Relaxed structures: Pm-3m KTaO3(100) on I-42m Cu2HgGeS4(001)

2 cells of KTaO3(100) on 1 of Cu2HgGeS4(001), with [011] along [100]; the film is strained by −2.5% and −2.5% in the plane and +1.1% along its normal. The learned potential PET-MAD placed the film on the substrate, for up to three pairs of terminations. DFT then relaxed up to 6 Å on each side of the interface, with the rest of the substrate held and the rest of the film rigid, and the same atoms of each slab alone.

The interface (10 Cu, 5 Ge, 5 Hg, 10 K, 30 O, 20 S and 10 Ta atoms), relaxed in r2SCAN+rVV10:
90
Lattice="5.4911 0 0 0 5.4911 0 0 0 60.48" pbc="T T F"
Cu 0.001 2.759 6.675
S 3.838 1.435 6.806
S 1.667 4.066 6.805
Hg 5.489 0 8.141
Ge 2.746 2.746 8.27
S 1.494 1.497 9.663
S 4.003 3.991 9.664
Cu 0.002 2.743 10.849
Cu 2.748 5.487 10.838
S 4.255 1.236 12.039
S 1.236 4.255 12.039
Ge 0 0 13.454
Hg 2.746 2.746 13.454
S 1.236 1.236 14.868
S 4.255 4.255 14.868
Cu 2.746 0 16.064
Cu 0 2.746 16.064
S 3.981 1.51 17.259
S 1.51 3.981 17.259
Hg 0 0 18.674
Ge 2.746 2.746 18.674
S 1.51 1.51 20.088
S 3.981 3.981 20.088
Cu 2.746 0 21.284
Cu 0 2.746 21.284
S 4.255 1.236 22.479
S 1.236 4.255 22.479
Ge 0 0 23.894
Hg 2.746 2.746 23.894
S 1.236 1.236 25.308
S 4.255 4.255 25.308
Cu 0.003 2.748 26.495
Cu 2.744 5.49 26.505
S 3.997 1.504 27.687
S 1.498 3.987 27.696
Ge 2.739 2.732 29.085
Hg 5.45 5.461 29.138
S 1.591 1.421 30.487
S 3.896 3.996 30.542
Cu 5.483 2.688 31.306
K 2.762 2.56 33.127
O 0.008 2.582 33.281
Ta 0.015 2.567 35.093
O 1.426 1.175 35.238
O 4.093 1.179 35.233
O 1.431 3.953 35.238
O 4.096 3.958 35.251
Ta 2.761 5.312 35.544
K 0.015 5.312 37.345
O 0.016 2.566 37.42
K 2.761 2.567 37.361
O 2.76 5.315 37.392
O 1.388 1.194 39.411
O 4.134 1.194 39.411
Ta 0.015 2.567 39.411
O 1.388 3.94 39.411
O 4.134 3.94 39.411
Ta 2.761 5.313 39.411
O 0.015 2.567 41.425
K 2.761 2.567 41.425
K 0.015 5.313 41.425
O 2.761 5.313 41.425
O 1.388 1.194 43.438
O 4.134 1.194 43.438
Ta 0.015 2.567 43.438
O 1.388 3.94 43.438
O 4.134 3.94 43.438
Ta 2.761 5.313 43.438
O 0.015 2.567 45.451
K 2.761 2.567 45.451
K 0.015 5.313 45.451
O 2.761 5.313 45.451
O 1.388 1.194 47.465
O 4.134 1.194 47.465
Ta 0.015 2.567 47.465
O 1.388 3.94 47.465
O 4.134 3.94 47.465
Ta 2.761 5.313 47.465
O 2.761 5.312 49.433
O 0.014 2.57 49.5
K 2.761 2.569 49.539
K 0.017 5.315 49.521
Ta 0.014 2.567 51.347
O 1.339 1.21 51.676
O 4.175 1.213 51.676
O 1.339 3.925 51.681
O 4.177 3.924 51.683
Ta 2.76 5.312 51.863
O 2.759 5.316 53.649
K 0.014 5.312 53.829

The strained slab of Pm-3m KTaO3(100) alone (10 K, 30 O and 10 Ta atoms), relaxed in r2SCAN+rVV10:
50
Lattice="5.4911 0 0 0 5.4911 0 0 0 34.56" pbc="T T F"
K 2.766 2.557 6.94
O 0.021 2.556 7.071
Ta 0.02 2.555 8.859
O 1.441 1.166 9.029
O 4.093 1.163 9.028
O 1.438 3.947 9.03
O 4.09 3.944 9.028
Ta 2.766 5.301 9.377
K 2.765 2.555 11.198
K 0.02 5.301 11.182
O 2.766 5.301 11.218
O 0.02 2.555 11.271
O 1.393 1.183 13.251
O 4.138 1.183 13.251
Ta 0.02 2.555 13.251
O 1.393 3.928 13.251
O 4.138 3.928 13.251
Ta 2.765 5.301 13.251
O 0.02 2.555 15.264
K 2.765 2.555 15.264
K 0.02 5.301 15.264
O 2.765 5.301 15.264
O 1.393 1.183 17.277
O 4.138 1.183 17.277
Ta 0.02 2.555 17.277
O 1.393 3.928 17.277
O 4.138 3.928 17.277
Ta 2.765 5.301 17.277
O 0.02 2.555 19.291
K 2.765 2.555 19.291
K 0.02 5.301 19.291
O 2.765 5.301 19.291
O 1.393 1.183 21.304
O 4.138 1.183 21.304
Ta 0.02 2.555 21.304
O 1.393 3.928 21.304
O 4.138 3.928 21.304
Ta 2.765 5.301 21.304
O 0.019 2.559 23.34
O 2.765 5.301 23.273
K 2.765 2.557 23.378
K 0.021 5.303 23.361
Ta 0.018 2.556 25.187
O 1.343 1.199 25.515
O 4.179 1.201 25.516
O 1.343 3.914 25.52
O 4.181 3.912 25.523
Ta 2.765 5.301 25.702
O 2.764 5.304 27.489
K 0.018 5.3 27.669
